Relaxed crystal structures

La2S3 (Pnma), relaxed in r2SCAN:
{"group": "Pnma", "cell": {"a": 11.204, "b": 4.137, "c": 10.943}, "sites": [["La", "4c", 0.0075, 0.25, 0.1858], ["La", "4c", 0.1901, 0.25, 0.5074], ["S", "4c", 0.1204, 0.25, 0.9447], ["S", "4c", 0.2714, 0.25, 0.1992], ["S", "4c", 0.4525, 0.25, 0.873]]}
